Relaxed surfaces of Sb8Se3S9 (P-1)

Miller indices refer to the conventional cell with roughly a = 7.8 Å, b = 11.3 Å, c = 12.8 Å, alpha = 90.3°, beta = 107.7°, gamma = 90.0°. A slab's termination, or an adsorbate's site, needn't be the most stable one. Unless it was free, the lattice is the bulk crystal's, which may come from another functional.

A (01-2) slab (36 S, 32 Sb and 12 Se atoms), relaxed in r2SCAN+rVV10:
80
Lattice="7.7462 0 0 3.8484 25.3339 0 0 0 24.4276" pbc="T T F"
Se 10.639 23.408 7.269
S 6.739 23.322 7.44
Sb 4.833 11.159 8.142
Sb 8.698 11.111 8.181
Sb 4.812 6.538 8.304
Sb 8.719 6.518 8.297
S 2.876 12.738 8.306
S 6.781 12.757 8.319
Se 6.754 4.55 8.387
S 6.766 8.57 8.446
S 2.902 4.671 8.487
S 2.89 8.627 8.457
S 8.676 19.109 8.61
S 4.83 19.095 8.672
Sb 6.804 25.2 8.837
Se 2.869 16.118 8.932
Sb 10.571 25.28 8.885
S 6.76 16.17 9.08
Sb 4.82 21.939 9.131
Sb 8.684 21.915 9.128
Sb 6.771 18.427 10.223
Sb 2.863 18.461 10.178
Sb 4.858 14.925 10.427
S 8.683 24.356 10.362
Sb 8.64 14.885 10.49
Se 4.82 24.386 10.487
S 0.969 2.546 10.612
S 4.817 2.531 10.641
S 8.691 10.681 10.627
S 4.828 6.726 10.737
S 8.701 6.681 10.727
Se 4.841 10.796 10.717
S 6.764 21.49 10.792
S 10.612 21.489 10.78
Sb 2.87 8.821 10.908
Sb 6.781 8.766 10.909
Sb 6.771 4.12 11.016
Sb 2.886 4.167 10.959
S 8.691 16.775 12.053
Se 4.807 16.9 12.115
Se 2.889 13.686 12.313
S 6.752 13.811 12.375
Sb 4.823 1.132 13.412
Sb 0.963 1.085 13.469
Sb 4.827 21.765 13.52
Sb 8.662 21.82 13.519
S 4.831 9.097 13.648
S 8.679 9.096 13.636
Se 10.602 19.79 13.711
S 6.742 23.905 13.7
S 10.615 23.86 13.69
S 2.88 2.706 13.816
S 6.777 2.721 13.787
S 6.752 19.905 13.801
Se 2.877 6.2 13.941
Sb 6.803 15.7 13.938
Sb 2.838 15.66 14.001
S 6.76 6.23 14.066
Sb 4.834 12.125 14.25
Sb 8.672 12.159 14.205
Sb 2.876 8.647 15.297
Sb 6.759 8.671 15.3
S 8.683 14.416 15.348
Sb 4.872 5.306 15.543
Se 4.827 14.468 15.496
Sb 0.893 5.386 15.591
S 2.866 11.491 15.756
S 6.766 11.477 15.817
S 0.946 0.581 15.94
Se 4.841 0.702 16.041
S 4.806 21.959 15.971
S 8.677 22.016 15.981
S 4.82 17.848 16.121
S 8.662 17.829 16.109
Sb 10.631 24.048 16.123
Sb 6.724 24.068 16.131
Sb 6.745 19.475 16.247
Sb 10.61 19.426 16.285
S 8.704 7.264 16.988
Se 4.804 7.178 17.158

A (01-2) slab with CO added as an adsorbate (1 C, 1 O, 36 S, 32 Sb and 12 Se atoms), relaxed in r2SCAN+rVV10 with the first 56 atoms held:
82
Lattice="7.7462 0 0 3.8484 25.3339 0 0 0 24.4276" pbc="T T F"
Se 10.639 23.408 6.019
S 6.739 23.322 6.19
Sb 8.698 11.111 6.931
Sb 4.833 11.159 6.892
Sb 8.719 6.518 7.047
Se 6.754 4.55 7.137
Sb 4.812 6.538 7.054
S 2.876 12.738 7.056
S 6.781 12.757 7.069
S 2.902 4.671 7.237
S 2.89 8.627 7.207
S 6.766 8.57 7.196
S 4.83 19.095 7.422
S 8.676 19.109 7.36
Sb 6.804 25.2 7.587
Sb 10.571 25.28 7.635
Se 2.869 16.118 7.682
S 6.76 16.17 7.83
Sb 4.82 21.939 7.881
Sb 8.684 21.915 7.878
Sb 2.863 18.461 8.928
Sb 6.771 18.427 8.973
S 8.683 24.356 9.112
Sb 4.858 14.925 9.177
Sb 8.64 14.885 9.24
Se 4.82 24.386 9.237
S 0.969 2.546 9.362
S 4.817 2.531 9.391
S 8.691 10.681 9.377
S 4.828 6.726 9.487
S 8.701 6.681 9.477
Se 4.841 10.796 9.467
S 6.764 21.49 9.542
S 10.612 21.489 9.53
Sb 2.886 4.167 9.709
Sb 2.87 8.821 9.658
Sb 6.781 8.766 9.659
Sb 6.771 4.12 9.766
S 8.691 16.775 10.803
Se 4.807 16.9 10.865
Se 2.889 13.686 11.063
S 6.752 13.811 11.125
Sb 0.963 1.085 12.219
Sb 4.823 1.132 12.162
Sb 4.827 21.765 12.27
Sb 8.662 21.82 12.269
S 4.831 9.097 12.398
S 8.679 9.096 12.386
S 10.615 23.86 12.44
S 6.777 2.721 12.537
Se 10.602 19.79 12.461
S 6.742 23.905 12.45
S 2.88 2.706 12.566
S 6.752 19.905 12.551
Sb 6.803 15.7 12.688
Sb 2.838 15.66 12.751
Se 2.872 6.201 12.69
S 6.761 6.229 12.815
Sb 8.671 12.16 12.946
Sb 4.832 12.122 12.996
Sb 2.876 8.647 14.049
Sb 6.758 8.669 14.048
S 8.683 14.415 14.094
Sb 4.87 5.301 14.285
Sb 0.893 5.387 14.344
Se 4.829 14.464 14.25
S 2.864 11.489 14.5
S 6.767 11.47 14.557
S 0.948 0.581 14.69
S 4.807 21.959 14.721
S 8.677 22.017 14.731
Se 4.842 0.702 14.792
S 4.825 17.848 14.874
S 8.666 17.83 14.852
Sb 10.632 24.048 14.873
Sb 6.725 24.067 14.881
Sb 10.614 19.426 15.035
Sb 6.748 19.474 14.996
S 8.704 7.265 15.742
Se 4.801 7.17 15.903
O 5.999 14.398 20.03
C 6.716 13.75 20.61

A (01-2) slab (36 S, 32 Sb and 12 Se atoms), relaxed in HSE06+D4 with the first 56 atoms held:
80
Lattice="7.7462 0 0 3.8484 25.3339 0 0 0 24.4276" pbc="T T F"
Se 10.639 23.408 6.019
S 6.739 23.322 6.19
Sb 8.698 11.111 6.931
Sb 4.833 11.159 6.892
Sb 8.719 6.518 7.047
Se 6.754 4.55 7.137
Sb 4.812 6.538 7.054
S 2.876 12.738 7.056
S 6.781 12.757 7.069
S 2.902 4.671 7.237
S 2.89 8.627 7.207
S 6.766 8.57 7.196
S 4.83 19.095 7.422
S 8.676 19.109 7.36
Sb 6.804 25.2 7.587
Sb 10.571 25.28 7.635
Se 2.869 16.118 7.682
S 6.76 16.17 7.83
Sb 4.82 21.939 7.881
Sb 8.684 21.915 7.878
Sb 2.863 18.461 8.928
Sb 6.771 18.427 8.973
S 8.683 24.356 9.112
Sb 4.858 14.925 9.177
Sb 8.64 14.885 9.24
Se 4.82 24.386 9.237
S 0.969 2.546 9.362
S 4.817 2.531 9.391
S 8.691 10.681 9.377
S 4.828 6.726 9.487
S 8.701 6.681 9.477
Se 4.841 10.796 9.467
S 6.764 21.49 9.542
S 10.612 21.489 9.53
Sb 2.886 4.167 9.709
Sb 2.87 8.821 9.658
Sb 6.781 8.766 9.659
Sb 6.771 4.12 9.766
S 8.691 16.775 10.803
Se 4.807 16.9 10.865
Se 2.889 13.686 11.063
S 6.752 13.811 11.125
Sb 0.963 1.085 12.219
Sb 4.823 1.132 12.162
Sb 4.827 21.765 12.27
Sb 8.662 21.82 12.269
S 4.831 9.097 12.398
S 8.679 9.096 12.386
S 10.615 23.86 12.44
S 6.777 2.721 12.537
Se 10.602 19.79 12.461
S 6.742 23.905 12.45
S 2.88 2.706 12.566
S 6.752 19.905 12.551
Sb 6.803 15.7 12.688
Sb 2.838 15.66 12.751
Se 2.87 6.254 12.579
S 6.764 6.287 12.704
Sb 4.838 12.128 12.918
Sb 8.67 12.162 12.882
Sb 2.873 8.646 14.002
Sb 6.758 8.667 14.008
S 8.683 14.401 14.041
Sb 4.87 5.322 14.113
Sb 0.89 5.397 14.181
Se 4.826 14.448 14.191
S 2.868 11.48 14.395
S 6.767 11.477 14.458
S 0.942 0.551 14.664
S 4.798 21.956 14.699
S 8.681 22.006 14.709
Se 4.842 0.672 14.764
S 4.821 17.868 14.808
S 8.661 17.854 14.796
Sb 10.619 23.996 14.846
Sb 6.712 24.097 14.85
Sb 10.611 19.434 15.006
Sb 6.743 19.471 14.964
S 8.704 7.214 15.638
Se 4.813 7.111 15.802

A (01-2) slab with H added as an adsorbate (1 H, 36 S, 32 Sb and 12 Se atoms), relaxed in r2SCAN+rVV10 with the first 56 atoms held:
81
Lattice="7.7462 0 0 3.8484 25.3339 0 0 0 24.4276" pbc="T T F"
Se 10.639 23.408 6.019
S 6.739 23.322 6.19
Sb 8.698 11.111 6.931
Sb 4.833 11.159 6.892
Sb 8.719 6.518 7.047
Se 6.754 4.55 7.137
Sb 4.812 6.538 7.054
S 2.876 12.738 7.056
S 6.781 12.757 7.069
S 2.902 4.671 7.237
S 2.89 8.627 7.207
S 6.766 8.57 7.196
S 4.83 19.095 7.422
S 8.676 19.109 7.36
Sb 6.804 25.2 7.587
Sb 10.571 25.28 7.635
Se 2.869 16.118 7.682
S 6.76 16.17 7.83
Sb 4.82 21.939 7.881
Sb 8.684 21.915 7.878
Sb 2.863 18.461 8.928
Sb 6.771 18.427 8.973
S 8.683 24.356 9.112
Sb 4.858 14.925 9.177
Sb 8.64 14.885 9.24
Se 4.82 24.386 9.237
S 0.969 2.546 9.362
S 4.817 2.531 9.391
S 8.691 10.681 9.377
S 4.828 6.726 9.487
S 8.701 6.681 9.477
Se 4.841 10.796 9.467
S 6.764 21.49 9.542
S 10.612 21.489 9.53
Sb 2.886 4.167 9.709
Sb 2.87 8.821 9.658
Sb 6.781 8.766 9.659
Sb 6.771 4.12 9.766
S 8.691 16.775 10.803
Se 4.807 16.9 10.865
Se 2.889 13.686 11.063
S 6.752 13.811 11.125
Sb 0.963 1.085 12.219
Sb 4.823 1.132 12.162
Sb 4.827 21.765 12.27
Sb 8.662 21.82 12.269
S 4.831 9.097 12.398
S 8.679 9.096 12.386
S 10.615 23.86 12.44
S 6.777 2.721 12.537
Se 10.602 19.79 12.461
S 6.742 23.905 12.45
S 2.88 2.706 12.566
S 6.752 19.905 12.551
Sb 6.803 15.7 12.688
Sb 2.838 15.66 12.751
Se 2.895 6.185 12.758
S 6.775 6.21 12.87
Sb 4.826 12.196 12.936
Sb 8.688 12.179 12.892
Sb 2.903 8.713 13.996
Sb 6.752 8.845 14.006
Sb 0.87 5.077 14.093
S 8.683 14.393 14.089
Sb 4.921 5.27 14.343
Se 4.83 14.464 14.252
S 2.881 11.492 14.445
S 6.756 11.479 14.522
S 0.946 0.577 14.693
S 4.811 21.948 14.724
S 8.671 22.007 14.735
Se 4.839 0.696 14.794
S 8.662 17.815 14.842
S 4.819 17.836 14.86
Sb 6.729 24.036 14.883
Sb 10.635 24.066 14.873
Sb 10.609 19.412 15.03
Sb 6.745 19.468 14.989
S 8.628 6.759 15.917
Se 4.775 7.157 15.951
H 2.227 6.631 16.109

A (01-2) slab with H added as an adsorbate (1 H, 36 S, 32 Sb and 12 Se atoms), relaxed in r2SCAN+rVV10 with the first 56 atoms held:
81
Lattice="7.7462 0 0 3.8484 25.3339 0 0 0 24.4276" pbc="T T F"
Se 10.639 23.408 6.019
S 6.739 23.322 6.19
Sb 8.698 11.111 6.931
Sb 4.833 11.159 6.892
Sb 8.719 6.518 7.047
Se 6.754 4.55 7.137
Sb 4.812 6.538 7.054
S 2.876 12.738 7.056
S 6.781 12.757 7.069
S 2.902 4.671 7.237
S 2.89 8.627 7.207
S 6.766 8.57 7.196
S 4.83 19.095 7.422
S 8.676 19.109 7.36
Sb 6.804 25.2 7.587
Sb 10.571 25.28 7.635
Se 2.869 16.118 7.682
S 6.76 16.17 7.83
Sb 4.82 21.939 7.881
Sb 8.684 21.915 7.878
Sb 2.863 18.461 8.928
Sb 6.771 18.427 8.973
S 8.683 24.356 9.112
Sb 4.858 14.925 9.177
Sb 8.64 14.885 9.24
Se 4.82 24.386 9.237
S 0.969 2.546 9.362
S 4.817 2.531 9.391
S 8.691 10.681 9.377
S 4.828 6.726 9.487
S 8.701 6.681 9.477
Se 4.841 10.796 9.467
S 6.764 21.49 9.542
S 10.612 21.489 9.53
Sb 2.886 4.167 9.709
Sb 2.87 8.821 9.658
Sb 6.781 8.766 9.659
Sb 6.771 4.12 9.766
S 8.691 16.775 10.803
Se 4.807 16.9 10.865
Se 2.889 13.686 11.063
S 6.752 13.811 11.125
Sb 0.963 1.085 12.219
Sb 4.823 1.132 12.162
Sb 4.827 21.765 12.27
Sb 8.662 21.82 12.269
S 4.831 9.097 12.398
S 8.679 9.096 12.386
S 10.615 23.86 12.44
S 6.777 2.721 12.537
Se 10.602 19.79 12.461
S 6.742 23.905 12.45
S 2.88 2.706 12.566
S 6.752 19.905 12.551
Sb 6.803 15.7 12.688
Sb 2.838 15.66 12.751
Se 2.904 6.181 12.771
S 6.775 6.221 12.835
Sb 4.825 12.148 12.947
Sb 8.671 12.221 12.884
Sb 2.846 8.739 13.991
Sb 6.763 8.806 14.007
Sb 4.939 5.054 14.053
S 8.68 14.405 14.097
Se 4.829 14.453 14.241
Sb 0.871 5.327 14.362
S 2.853 11.498 14.444
S 6.77 11.474 14.517
S 0.945 0.573 14.692
S 4.805 21.95 14.725
S 8.677 22.005 14.735
Se 4.841 0.698 14.794
S 8.662 17.817 14.846
S 4.82 17.838 14.859
Sb 10.629 24.032 14.874
Sb 6.721 24.069 14.881
Sb 10.609 19.418 15.031
Sb 6.744 19.464 14.99
S 8.705 7.184 15.795
Se 4.761 6.742 16.05
H 6.238 6.658 16.229

A (01-2) slab with H added as an adsorbate (1 H, 36 S, 32 Sb and 12 Se atoms), relaxed in r2SCAN+rVV10 with the first 56 atoms held:
81
Lattice="7.7462 0 0 3.8484 25.3339 0 0 0 24.4276" pbc="T T F"
Se 10.639 23.408 6.019
S 6.739 23.322 6.19
Sb 8.698 11.111 6.931
Sb 4.833 11.159 6.892
Sb 8.719 6.518 7.047
Se 6.754 4.55 7.137
Sb 4.812 6.538 7.054
S 2.876 12.738 7.056
S 6.781 12.757 7.069
S 2.902 4.671 7.237
S 2.89 8.627 7.207
S 6.766 8.57 7.196
S 4.83 19.095 7.422
S 8.676 19.109 7.36
Sb 6.804 25.2 7.587
Sb 10.571 25.28 7.635
Se 2.869 16.118 7.682
S 6.76 16.17 7.83
Sb 4.82 21.939 7.881
Sb 8.684 21.915 7.878
Sb 2.863 18.461 8.928
Sb 6.771 18.427 8.973
S 8.683 24.356 9.112
Sb 4.858 14.925 9.177
Sb 8.64 14.885 9.24
Se 4.82 24.386 9.237
S 0.969 2.546 9.362
S 4.817 2.531 9.391
S 8.691 10.681 9.377
S 4.828 6.726 9.487
S 8.701 6.681 9.477
Se 4.841 10.796 9.467
S 6.764 21.49 9.542
S 10.612 21.489 9.53
Sb 2.886 4.167 9.709
Sb 2.87 8.821 9.658
Sb 6.781 8.766 9.659
Sb 6.771 4.12 9.766
S 8.691 16.775 10.803
Se 4.807 16.9 10.865
Se 2.889 13.686 11.063
S 6.752 13.811 11.125
Sb 0.963 1.085 12.219
Sb 4.823 1.132 12.162
Sb 4.827 21.765 12.27
Sb 8.662 21.82 12.269
S 4.831 9.097 12.398
S 8.679 9.096 12.386
S 10.615 23.86 12.44
S 6.777 2.721 12.537
Se 10.602 19.79 12.461
S 6.742 23.905 12.45
S 2.88 2.706 12.566
S 6.752 19.905 12.551
Sb 6.803 15.7 12.688
Sb 2.838 15.66 12.751
Se 2.884 6.187 12.697
S 6.758 6.232 12.805
Sb 4.83 12.101 13.022
Sb 8.675 12.131 12.977
Sb 6.759 8.656 14.042
Sb 2.874 8.609 14.054
S 8.682 14.424 14.1
Sb 4.891 5.286 14.28
Sb 0.881 5.352 14.314
Se 4.829 14.485 14.251
S 2.865 11.499 14.532
S 6.766 11.48 14.586
S 0.946 0.587 14.721
S 8.688 17.879 14.663
S 8.677 22.017 14.749
Se 4.841 0.694 14.846
S 4.81 21.795 14.787
Sb 6.746 24.111 14.882
Sb 10.613 24.107 14.872
S 4.833 17.991 14.984
Sb 10.718 19.63 15.049
Sb 6.636 19.707 15.004
S 8.708 7.23 15.72
Se 4.802 7.162 15.895
H 8.637 17.42 15.93

A (01-2) slab (36 S, 32 Sb and 12 Se atoms), relaxed in r2SCAN+rVV10 with the first 56 atoms held:
80
Lattice="7.7462 0 0 3.8484 25.3339 0 0 0 24.4276" pbc="T T F"
Se 10.639 23.408 6.019
S 6.739 23.322 6.19
Sb 8.698 11.111 6.931
Sb 4.833 11.159 6.892
Sb 8.719 6.518 7.047
Se 6.754 4.55 7.137
Sb 4.812 6.538 7.054
S 2.876 12.738 7.056
S 6.781 12.757 7.069
S 2.902 4.671 7.237
S 2.89 8.627 7.207
S 6.766 8.57 7.196
S 4.83 19.095 7.422
S 8.676 19.109 7.36
Sb 6.804 25.2 7.587
Sb 10.571 25.28 7.635
Se 2.869 16.118 7.682
S 6.76 16.17 7.83
Sb 4.82 21.939 7.881
Sb 8.684 21.915 7.878
Sb 2.863 18.461 8.928
Sb 6.771 18.427 8.973
S 8.683 24.356 9.112
Sb 4.858 14.925 9.177
Sb 8.64 14.885 9.24
Se 4.82 24.386 9.237
S 0.969 2.546 9.362
S 4.817 2.531 9.391
S 8.691 10.681 9.377
S 4.828 6.726 9.487
S 8.701 6.681 9.477
Se 4.841 10.796 9.467
S 6.764 21.49 9.542
S 10.612 21.489 9.53
Sb 2.886 4.167 9.709
Sb 2.87 8.821 9.658
Sb 6.781 8.766 9.659
Sb 6.771 4.12 9.766
S 8.691 16.775 10.803
Se 4.807 16.9 10.865
Se 2.889 13.686 11.063
S 6.752 13.811 11.125
Sb 0.963 1.085 12.219
Sb 4.823 1.132 12.162
Sb 4.827 21.765 12.27
Sb 8.662 21.82 12.269
S 4.831 9.097 12.398
S 8.679 9.096 12.386
S 10.615 23.86 12.44
S 6.777 2.721 12.537
Se 10.602 19.79 12.461
S 6.742 23.905 12.45
S 2.88 2.706 12.566
S 6.752 19.905 12.551
Sb 6.803 15.7 12.688
Sb 2.838 15.66 12.751
Se 2.883 6.208 12.675
S 6.759 6.232 12.795
Sb 4.828 12.128 13.005
Sb 8.674 12.159 12.966
Sb 6.76 8.671 14.042
Sb 2.874 8.634 14.052
S 8.683 14.419 14.101
Se 4.828 14.471 14.249
Sb 4.88 5.295 14.269
Sb 0.897 5.374 14.303
S 2.867 11.493 14.517
S 6.765 11.473 14.57
S 0.947 0.581 14.69
S 4.806 21.963 14.721
S 8.677 22.02 14.732
Se 4.841 0.705 14.79
S 8.662 17.831 14.864
S 4.82 17.85 14.879
Sb 10.632 24.045 14.873
Sb 6.725 24.069 14.88
Sb 10.609 19.428 15.036
Sb 6.745 19.475 14.998
S 8.701 7.239 15.719
Se 4.798 7.151 15.894

A (01-2) slab with H added as an adsorbate (1 H, 36 S, 32 Sb and 12 Se atoms), relaxed in HSE06+D4 with the first 56 atoms held:
81
Lattice="7.7462 0 0 3.8484 25.3339 0 0 0 24.4276" pbc="T T F"
Se 10.639 23.408 6.019
S 6.739 23.322 6.19
Sb 8.698 11.111 6.931
Sb 4.833 11.159 6.892
Sb 8.719 6.518 7.047
Se 6.754 4.55 7.137
Sb 4.812 6.538 7.054
S 2.876 12.738 7.056
S 6.781 12.757 7.069
S 2.902 4.671 7.237
S 2.89 8.627 7.207
S 6.766 8.57 7.196
S 4.83 19.095 7.422
S 8.676 19.109 7.36
Sb 6.804 25.2 7.587
Sb 10.571 25.28 7.635
Se 2.869 16.118 7.682
S 6.76 16.17 7.83
Sb 4.82 21.939 7.881
Sb 8.684 21.915 7.878
Sb 2.863 18.461 8.928
Sb 6.771 18.427 8.973
S 8.683 24.356 9.112
Sb 4.858 14.925 9.177
Sb 8.64 14.885 9.24
Se 4.82 24.386 9.237
S 0.969 2.546 9.362
S 4.817 2.531 9.391
S 8.691 10.681 9.377
S 4.828 6.726 9.487
S 8.701 6.681 9.477
Se 4.841 10.796 9.467
S 6.764 21.49 9.542
S 10.612 21.489 9.53
Sb 2.886 4.167 9.709
Sb 2.87 8.821 9.658
Sb 6.781 8.766 9.659
Sb 6.771 4.12 9.766
S 8.691 16.775 10.803
Se 4.807 16.9 10.865
Se 2.889 13.686 11.063
S 6.752 13.811 11.125
Sb 0.963 1.085 12.219
Sb 4.823 1.132 12.162
Sb 4.827 21.765 12.27
Sb 8.662 21.82 12.269
S 4.831 9.097 12.398
S 8.679 9.096 12.386
S 10.615 23.86 12.44
S 6.777 2.721 12.537
Se 10.602 19.79 12.461
S 6.742 23.905 12.45
S 2.88 2.706 12.566
S 6.752 19.905 12.551
Sb 6.803 15.7 12.688
Sb 2.838 15.66 12.751
S 6.763 6.289 12.67
Se 2.865 6.036 12.82
Sb 4.787 12.184 12.911
Sb 8.731 12.155 12.869
Sb 6.79 8.902 13.917
Sb 2.997 8.406 14.002
S 8.674 14.402 14.031
Sb 8.345 5.1 14.085
Sb 5.133 5.195 14.191
Se 4.843 14.468 14.201
S 2.88 11.537 14.395
S 6.764 11.479 14.447
S 0.946 0.548 14.668
S 4.811 21.954 14.7
S 8.672 22.007 14.709
Se 4.843 0.673 14.767
S 4.817 17.866 14.809
S 8.665 17.852 14.801
Sb 10.638 24.054 14.845
Sb 6.732 24.043 14.854
Sb 10.612 19.429 15.005
Sb 6.745 19.475 14.964
S 8.624 6.841 15.826
Se 4.773 7.073 15.817
H 2.167 6.466 16.042
